Relaxed structures from a DFT study of SiCl4 adsorbed on Si-terminated tetragonal MoSi2(112) precovered with 7.3 N per nm²

They can include metastable forms and reference structures, such as a clean host or a free molecule. Learned potentials proposed many of the starting structures, and made any amorphous part.

A slab (Cl4Mo24N9Si61), relaxed in rev-vdW-DF2 with the first 48 atoms held:
98
Lattice="12.8556 0 0 -3.222 9.6417 0 0 0 27.5" pbc="T T F"
Si 3.178 3.18 6
Si 9.606 3.18 6
Si -0.039 6.394 6
Si 6.389 6.394 6
Si 3.172 9.608 6
Si 9.6 9.608 6
Si 5.609 2.397 6.673
Si 12.036 2.397 6.673
Si 2.392 5.611 6.673
Si 8.82 5.611 6.673
Si -0.825 8.825 6.673
Si 5.603 8.825 6.673
Mo 1.581 1.583 7.321
Mo 8.009 1.583 7.321
Mo 4.793 4.797 7.321
Mo 11.22 4.797 7.321
Mo 1.576 8.011 7.321
Mo 8.004 8.011 7.321
Si 3.982 0.769 7.968
Si 10.41 0.769 7.968
Si 0.765 3.983 7.968
Si 7.193 3.983 7.968
Si 3.977 7.197 7.968
Si 10.404 7.197 7.968
Si 3.196 3.199 8.641
Si 9.624 3.199 8.641
Si -0.02 6.413 8.641
Si 6.407 6.413 8.641
Si 3.191 9.627 8.641
Si 9.619 9.627 8.641
Mo 5.597 2.385 9.289
Mo 12.024 2.385 9.289
Mo 2.38 5.599 9.289
Mo 8.808 5.599 9.289
Mo -0.836 8.813 9.289
Mo 5.591 8.813 9.289
Si 1.57 1.571 9.937
Si 7.997 1.571 9.937
Si 4.781 4.785 9.937
Si 11.209 4.785 9.937
Si 1.564 7.999 9.937
Si 7.992 7.999 9.937
Si 4 0.787 10.609
Si 10.428 0.787 10.609
Si 0.784 4.001 10.609
Si 7.212 4.001 10.609
Si 3.995 7.215 10.609
Si 10.423 7.215 10.609
Mo 3.17 3.172 11.229
Mo 6.415 6.41 11.244
Mo 9.604 9.623 11.249
Mo 9.596 3.23 11.338
Mo -0.017 6.385 11.328
Mo 3.19 9.614 11.363
Si 5.576 2.384 11.94
Si 12.004 2.429 11.881
Si 2.402 5.577 11.901
Si 8.82 5.666 11.885
Si -0.791 8.791 11.928
Si 5.621 8.801 11.927
Si 1.613 1.544 12.421
Si 4.798 4.809 12.37
Si 8.06 8.079 12.509
Si 8.035 1.645 12.688
Si -1.607 4.908 12.719
Si 1.662 8.06 12.729
Mo 3.967 0.785 13.192
Mo 10.425 0.806 13.166
Mo 0.831 3.894 13.204
Mo 7.107 4.061 13.174
Mo 4.055 7.161 13.19
Mo -2.4 7.314 13.253
Si 12.653 0.216 13.796
Si 9.439 3.535 13.989
Si 6.053 6.083 14.029
Si 0.437 6.256 14.008
Si 6.543 0.09 14.072
Si 2.832 2.739 14.1
Si -0.84 2.542 14.465
Si 5.436 2.845 14.576
Si 6.11 8.704 14.624
Si -0.718 8.874 14.612
Si 3.236 5.356 14.717
N 10.358 2.384 14.826
N 8.509 4.717 14.803
Si 8.637 6.434 14.767
N -0.758 7.149 14.784
N -2.434 8.996 14.811
N 5.479 1.145 14.9
N 1.53 5.264 14.869
N 4.396 8.661 14.873
N 7.006 7.154 15.048
N 3.919 3.737 15.059
Cl 11.7 0.445 17.423
Cl 9.915 7.056 17.62
Cl 2.174 0.187 17.768
Si -2.858 9.002 18.24
Cl 9.804 9.029 20.266

A slab (Cl4Mo24N9Si61), relaxed in rev-vdW-DF2 with the first 48 atoms held:
98
Lattice="12.8556 0 0 -3.222 9.6417 0 0 0 27.5" pbc="T T F"
Si 3.178 3.18 6
Si 9.606 3.18 6
Si -0.039 6.394 6
Si 6.389 6.394 6
Si 3.172 9.608 6
Si 9.6 9.608 6
Si 5.609 2.397 6.673
Si 12.036 2.397 6.673
Si 2.392 5.611 6.673
Si 8.82 5.611 6.673
Si -0.825 8.825 6.673
Si 5.603 8.825 6.673
Mo 1.581 1.583 7.321
Mo 8.009 1.583 7.321
Mo 4.793 4.797 7.321
Mo 11.22 4.797 7.321
Mo 1.576 8.011 7.321
Mo 8.004 8.011 7.321
Si 3.982 0.769 7.968
Si 10.41 0.769 7.968
Si 0.765 3.983 7.968
Si 7.193 3.983 7.968
Si 3.977 7.197 7.968
Si 10.404 7.197 7.968
Si 3.196 3.199 8.641
Si 9.624 3.199 8.641
Si -0.02 6.413 8.641
Si 6.407 6.413 8.641
Si 3.191 9.627 8.641
Si 9.619 9.627 8.641
Mo 5.597 2.385 9.289
Mo 12.024 2.385 9.289
Mo 2.38 5.599 9.289
Mo 8.808 5.599 9.289
Mo -0.836 8.813 9.289
Mo 5.591 8.813 9.289
Si 1.57 1.571 9.937
Si 7.997 1.571 9.937
Si 4.781 4.785 9.937
Si 11.209 4.785 9.937
Si 1.564 7.999 9.937
Si 7.992 7.999 9.937
Si 4 0.787 10.609
Si 10.428 0.787 10.609
Si 0.784 4.001 10.609
Si 7.212 4.001 10.609
Si 3.995 7.215 10.609
Si 10.423 7.215 10.609
Mo 3.172 3.173 11.233
Mo 6.409 6.416 11.241
Mo 9.591 3.214 11.32
Mo -0.005 6.393 11.335
Mo 9.614 9.611 11.253
Mo 3.184 9.617 11.37
Si 5.584 2.38 11.927
Si 12.005 2.418 11.928
Si 2.403 5.58 11.921
Si 8.797 5.667 11.862
Si -0.793 8.79 11.883
Si 5.622 8.828 11.944
Si 1.578 1.577 12.43
Si 4.792 4.819 12.371
Si 8.049 8.083 12.504
Si 8.072 1.647 12.726
Si -1.578 4.86 12.662
Si 1.664 8.041 12.752
Mo 3.952 0.809 13.204
Mo 10.483 0.824 13.234
Mo 0.799 3.912 13.202
Mo 7.094 4.069 13.172
Mo 4.054 7.179 13.183
Mo -2.419 7.251 13.192
Si -3.022 9.478 13.809
Si 9.46 3.654 13.938
Si 6.047 6.1 14.025
Si 0.314 6.238 14.046
Si 6.512 0.147 14.069
Si 2.813 2.799 14.071
Si -0.687 8.837 14.478
Si -0.799 2.479 14.624
Si 5.419 2.926 14.611
Si 6.038 8.704 14.593
N 8.482 4.805 14.74
Si 3.156 5.404 14.696
N 12.131 0.757 14.837
N 10.332 2.483 14.766
Si 8.632 6.527 14.792
N -0.866 7.176 14.829
N 5.431 1.214 14.877
N 1.458 5.323 14.917
N 4.325 8.691 14.884
N 6.988 7.185 15.04
N 3.88 3.793 15.051
Cl 9.294 6.4 17.639
Cl 6.288 4.895 17.656
Cl 9.07 3.065 17.774
Si 8.199 4.795 18.35
Cl 8.185 4.952 20.378

A slab (Cl4Mo24N9Si61), relaxed in rev-vdW-DF2 with the first 48 atoms held:
98
Lattice="12.8556 0 0 -3.222 9.6417 0 0 0 27.5" pbc="T T F"
Si 3.178 3.18 6
Si 9.606 3.18 6
Si -0.039 6.394 6
Si 6.389 6.394 6
Si 3.172 9.608 6
Si 9.6 9.608 6
Si 5.609 2.397 6.673
Si 12.036 2.397 6.673
Si 2.392 5.611 6.673
Si 8.82 5.611 6.673
Si -0.825 8.825 6.673
Si 5.603 8.825 6.673
Mo 1.581 1.583 7.321
Mo 8.009 1.583 7.321
Mo 4.793 4.797 7.321
Mo 11.22 4.797 7.321
Mo 1.576 8.011 7.321
Mo 8.004 8.011 7.321
Si 3.982 0.769 7.968
Si 10.41 0.769 7.968
Si 0.765 3.983 7.968
Si 7.193 3.983 7.968
Si 3.977 7.197 7.968
Si 10.404 7.197 7.968
Si 3.196 3.199 8.641
Si 9.624 3.199 8.641
Si -0.02 6.413 8.641
Si 6.407 6.413 8.641
Si 3.191 9.627 8.641
Si 9.619 9.627 8.641
Mo 5.597 2.385 9.289
Mo 12.024 2.385 9.289
Mo 2.38 5.599 9.289
Mo 8.808 5.599 9.289
Mo -0.836 8.813 9.289
Mo 5.591 8.813 9.289
Si 1.57 1.571 9.937
Si 7.997 1.571 9.937
Si 4.781 4.785 9.937
Si 11.209 4.785 9.937
Si 1.564 7.999 9.937
Si 7.992 7.999 9.937
Si 4 0.787 10.609
Si 10.428 0.787 10.609
Si 0.784 4.001 10.609
Si 7.212 4.001 10.609
Si 3.995 7.215 10.609
Si 10.423 7.215 10.609
Mo 3.172 3.173 11.232
Mo 6.411 6.417 11.245
Mo 9.589 3.216 11.321
Mo -0.006 6.394 11.334
Mo 9.613 9.609 11.251
Mo 3.184 9.617 11.37
Si 5.583 2.381 11.927
Si 12.003 2.419 11.928
Si 2.403 5.579 11.922
Si 8.8 5.666 11.861
Si -0.792 8.79 11.882
Si 5.62 8.829 11.944
Si 1.578 1.579 12.426
Si 4.791 4.822 12.371
Si 8.048 8.084 12.506
Si 8.072 1.649 12.729
Si -1.576 4.86 12.661
Si 1.663 8.042 12.75
Mo 3.95 0.81 13.203
Mo 10.482 0.825 13.231
Mo 0.798 3.911 13.199
Mo 7.092 4.07 13.176
Mo 4.051 7.179 13.186
Mo -2.413 7.25 13.196
Si -3.013 9.484 13.798
Si 9.459 3.656 13.944
Si 6.041 6.099 14.035
Si 0.323 6.241 14.043
Si 6.513 0.147 14.067
Si 2.804 2.793 14.08
Si -0.689 8.845 14.482
Si -0.801 2.485 14.623
Si 5.412 2.921 14.605
Si 6.041 8.714 14.607
N 8.492 4.826 14.73
Si 3.152 5.4 14.697
N 12.118 0.758 14.81
N 10.332 2.49 14.774
Si 8.625 6.544 14.796
N -0.86 7.18 14.818
N 5.429 1.21 14.874
N 1.454 5.319 14.923
N 4.327 8.692 14.882
N 3.876 3.79 15.052
N 6.977 7.185 15.057
Cl -2.704 8.656 17.48
Cl 10.301 0.368 17.654
Cl 0.165 2.345 17.656
Si 12.241 0.538 18.235
Cl 12.329 0.451 20.267

A slab (Cl4Mo24N9Si61), relaxed in rev-vdW-DF2 with the first 48 atoms held:
98
Lattice="12.8556 0 0 -3.222 9.6417 0 0 0 27.5" pbc="T T F"
Si 3.178 3.18 6
Si 9.606 3.18 6
Si -0.039 6.394 6
Si 6.389 6.394 6
Si 3.172 9.608 6
Si 9.6 9.608 6
Si 5.609 2.397 6.673
Si 12.036 2.397 6.673
Si 2.392 5.611 6.673
Si 8.82 5.611 6.673
Si -0.825 8.825 6.673
Si 5.603 8.825 6.673
Mo 1.581 1.583 7.321
Mo 8.009 1.583 7.321
Mo 4.793 4.797 7.321
Mo 11.22 4.797 7.321
Mo 1.576 8.011 7.321
Mo 8.004 8.011 7.321
Si 3.982 0.769 7.968
Si 10.41 0.769 7.968
Si 0.765 3.983 7.968
Si 7.193 3.983 7.968
Si 3.977 7.197 7.968
Si 10.404 7.197 7.968
Si 3.196 3.199 8.641
Si 9.624 3.199 8.641
Si -0.02 6.413 8.641
Si 6.407 6.413 8.641
Si 3.191 9.627 8.641
Si 9.619 9.627 8.641
Mo 5.597 2.385 9.289
Mo 12.024 2.385 9.289
Mo 2.38 5.599 9.289
Mo 8.808 5.599 9.289
Mo -0.836 8.813 9.289
Mo 5.591 8.813 9.289
Si 1.57 1.571 9.937
Si 7.997 1.571 9.937
Si 4.781 4.785 9.937
Si 11.209 4.785 9.937
Si 1.564 7.999 9.937
Si 7.992 7.999 9.937
Si 4 0.787 10.609
Si 10.428 0.787 10.609
Si 0.784 4.001 10.609
Si 7.212 4.001 10.609
Si 3.995 7.215 10.609
Si 10.423 7.215 10.609
Mo 3.172 3.173 11.232
Mo 6.412 6.416 11.246
Mo 9.589 3.215 11.322
Mo -0.005 6.393 11.33
Mo 9.612 9.61 11.254
Mo 3.184 9.617 11.369
Si 5.584 2.381 11.925
Si 12.002 2.417 11.931
Si 2.404 5.579 11.919
Si 8.801 5.667 11.858
Si -0.793 8.792 11.881
Si 5.621 8.828 11.945
Si 1.577 1.579 12.428
Si 4.791 4.822 12.373
Si 8.049 8.085 12.508
Si 8.07 1.648 12.729
Si -1.575 4.86 12.661
Si 1.665 8.045 12.748
Mo 3.952 0.811 13.204
Mo 10.48 0.826 13.238
Mo 0.799 3.911 13.203
Mo 7.092 4.071 13.178
Mo 4.053 7.179 13.185
Mo -2.413 7.252 13.191
Si -3.017 9.484 13.808
Si 9.466 3.662 13.938
Si 6.043 6.099 14.039
Si 0.332 6.247 14.026
Si 6.512 0.15 14.068
Si 2.805 2.793 14.081
Si -0.695 8.85 14.477
Si -0.804 2.481 14.63
Si 5.411 2.923 14.606
Si 6.033 8.708 14.604
N 8.488 4.829 14.718
Si 3.156 5.404 14.701
N 12.124 0.758 14.833
N 10.328 2.492 14.777
Si 8.63 6.549 14.801
N -0.863 7.179 14.791
N 5.427 1.212 14.874
N 1.456 5.322 14.912
N 4.319 8.689 14.883
N 3.877 3.792 15.052
N 6.978 7.186 15.06
Cl -1.679 5.129 17.312
Cl -2.591 8.341 17.482
Cl 0.644 7.533 17.78
Si -1.263 6.935 18.163
Cl -1.501 6.769 20.179

A slab (Cl4Mo24N9Si61), relaxed in rev-vdW-DF2 with the first 48 atoms held:
98
Lattice="12.8556 0 0 -3.222 9.6417 0 0 0 27.5" pbc="T T F"
Si 3.178 3.18 6
Si 9.606 3.18 6
Si -0.039 6.394 6
Si 6.389 6.394 6
Si 3.172 9.608 6
Si 9.6 9.608 6
Si 5.609 2.397 6.673
Si 12.036 2.397 6.673
Si 2.392 5.611 6.673
Si 8.82 5.611 6.673
Si -0.825 8.825 6.673
Si 5.603 8.825 6.673
Mo 1.581 1.583 7.321
Mo 8.009 1.583 7.321
Mo 4.793 4.797 7.321
Mo 11.22 4.797 7.321
Mo 1.576 8.011 7.321
Mo 8.004 8.011 7.321
Si 3.982 0.769 7.968
Si 10.41 0.769 7.968
Si 0.765 3.983 7.968
Si 7.193 3.983 7.968
Si 3.977 7.197 7.968
Si 10.404 7.197 7.968
Si 3.196 3.199 8.641
Si 9.624 3.199 8.641
Si -0.02 6.413 8.641
Si 6.407 6.413 8.641
Si 3.191 9.627 8.641
Si 9.619 9.627 8.641
Mo 5.597 2.385 9.289
Mo 12.024 2.385 9.289
Mo 2.38 5.599 9.289
Mo 8.808 5.599 9.289
Mo -0.836 8.813 9.289
Mo 5.591 8.813 9.289
Si 1.57 1.571 9.937
Si 7.997 1.571 9.937
Si 4.781 4.785 9.937
Si 11.209 4.785 9.937
Si 1.564 7.999 9.937
Si 7.992 7.999 9.937
Si 4 0.787 10.609
Si 10.428 0.787 10.609
Si 0.784 4.001 10.609
Si 7.212 4.001 10.609
Si 3.995 7.215 10.609
Si 10.423 7.215 10.609
Mo 3.172 3.173 11.233
Mo 6.411 6.417 11.245
Mo 9.59 3.215 11.319
Mo -0.006 6.394 11.333
Mo 9.613 9.609 11.254
Mo 3.184 9.617 11.368
Si 5.584 2.38 11.925
Si 12.004 2.418 11.928
Si 2.403 5.58 11.92
Si 8.8 5.668 11.859
Si -0.794 8.79 11.884
Si 5.621 8.829 11.944
Si 1.577 1.577 12.43
Si 4.79 4.82 12.371
Si 8.049 8.085 12.509
Si 8.07 1.649 12.729
Si -1.573 4.862 12.661
Si 1.664 8.043 12.748
Mo 3.952 0.81 13.203
Mo 10.482 0.827 13.236
Mo 0.8 3.912 13.202
Mo 7.091 4.071 13.171
Mo 4.053 7.181 13.184
Mo -2.415 7.251 13.2
Si -3.016 9.484 13.811
Si 9.467 3.662 13.928
Si 6.04 6.097 14.034
Si 0.325 6.244 14.04
Si 6.508 0.152 14.065
Si 2.811 2.798 14.072
Si -0.688 8.846 14.486
Si -0.799 2.483 14.629
Si 5.422 2.933 14.62
Si 6.032 8.707 14.599
N 8.482 4.817 14.716
Si 3.159 5.404 14.699
N 12.125 0.76 14.832
N 10.333 2.493 14.761
Si 8.622 6.537 14.796
N -0.857 7.182 14.818
N 5.423 1.218 14.869
N 1.46 5.323 14.915
N 4.317 8.693 14.881
N 3.88 3.793 15.049
N 6.975 7.183 15.056
Cl 8.14 1.696 17.212
Cl 6.469 4.532 17.646
Cl 9.804 4.528 17.888
Si 8.106 3.452 18.23
Cl 7.961 3.08 20.226
